Relaxed crystal structures

ZrNb7 (Im-3m), relaxed in r2SCAN:
{"group": "Im-3m", "cell": {"a": 6.67}, "sites": [["Zr", "2a", 0, 0, 0], ["Nb", "6b", 0, 0.5, 0.5], ["Nb", "8c", 0.25, 0.25, 0.25]]}

ZrNb8 (I4/mmm), relaxed in r2SCAN:
{"group": "I4/mmm", "cell": {"a": 10.027, "c": 3.324}, "sites": [["Zr", "2a", 0, 0, 0], ["Nb", "8h", 0.3258, 0.3258, 0], ["Nb", "8i", 0.3365, 0, 0]]}

ZrNb6 (R-3), relaxed in r2SCAN:
{"group": "R-3", "cell": {"a": 12.441, "c": 2.919}, "sites": [["Zr", "3a", 0, 0, 0], ["Nb", "18f", 0.2417, 0.047, 0.3487]]}

ZrNb8 (P-31m), relaxed in r2SCAN:
{"group": "P-31m", "cell": {"a": 8.101, "c": 2.932}, "sites": [["Zr", "1a", 0, 0, 0], ["Nb", "2c", "1/3", "2/3", 0], ["Nb", "6k", 0.3423, 0, 0.3489]]}

NbC (P63/mmc), relaxed in r2SCAN:
{"group": "P6_3/mmc", "cell": {"a": 3.164, "c": 15.828}, "sites": [["Nb", "2a", 0, 0, 0], ["Nb", "4f", "1/3", "2/3", 0.8396], ["C", "2b", 0, 0, 0.25], ["C", "4f", "1/3", "2/3", 0.0825]]}

ZrNb9 (P4/m), relaxed in r2SCAN:
{"group": "P4/m", "cell": {"a": 7.458, "c": 3.325}, "sites": [["Zr", "1a", 0, 0, 0], ["Nb", "1d", 0.5, 0.5, 0.5], ["Nb", "4j", 0.2002, 0.3998, 0], ["Nb", "4k", 0.3134, 0.1086, 0.5]]}

ZrNb5 (P4/mmm), relaxed in r2SCAN:
{"group": "P4/mmm", "cell": {"a": 3.341, "c": 10.141}, "sites": [["Zr", "1a", 0, 0, 0], ["Nb", "2h", 0.5, 0.5, 0.1867], ["Nb", "2g", 0, 0, 0.3365], ["Nb", "1d", 0.5, 0.5, 0.5]]}

Zr3Nb13 (Pm-3m), relaxed in r2SCAN:
{"group": "Pm-3m", "cell": {"a": 6.704}, "sites": [["Zr", "3c", 0, 0.5, 0.5], ["Nb", "1a", 0, 0, 0], ["Nb", "1b", 0.5, 0.5, 0.5], ["Nb", "3d", 0.5, 0, 0], ["Nb", "8g", 0.244, 0.244, 0.244]]}

ZrNb8 (R-3), relaxed in r2SCAN:
{"group": "R-3", "cell": {"a": 8.167, "c": 8.649}, "sites": [["Zr", "3a", 0, 0, 0], ["Nb", "6c", 0, 0, 0.34], ["Nb", "18f", 0.3419, 0.0029, 0.1139]]}

ZrNb7 (R-3m), relaxed in r2SCAN:
{"group": "R-3m", "cell": {"a": 9.435, "c": 11.559}, "sites": [["Zr", "6c", 0, 0, 0.1285], ["Nb", "6c", 0, 0, 0.3788], ["Nb", "18h", 0.1642, 0.8358, 0.4571], ["Nb", "18h", 0.1637, 0.8363, 0.7072]]}

ZrNb7 (P4/mmm), relaxed in r2SCAN:
{"group": "P4/mmm", "cell": {"a": 3.331, "c": 13.429}, "sites": [["Zr", "1a", 0, 0, 0], ["Nb", "2h", 0.5, 0.5, 0.1405], ["Nb", "2g", 0, 0, 0.2548], ["Nb", "2h", 0.5, 0.5, 0.3788], ["Nb", "1b", 0, 0, 0.5]]}

ZrNb7 (P4/mmm), relaxed in r2SCAN:
{"group": "P4/mmm", "cell": {"a": 6.685, "c": 3.327}, "sites": [["Zr", "1a", 0, 0, 0], ["Nb", "1c", 0.5, 0.5, 0], ["Nb", "2f", 0, 0.5, 0], ["Nb", "4k", 0.2588, 0.2588, 0.5]]}
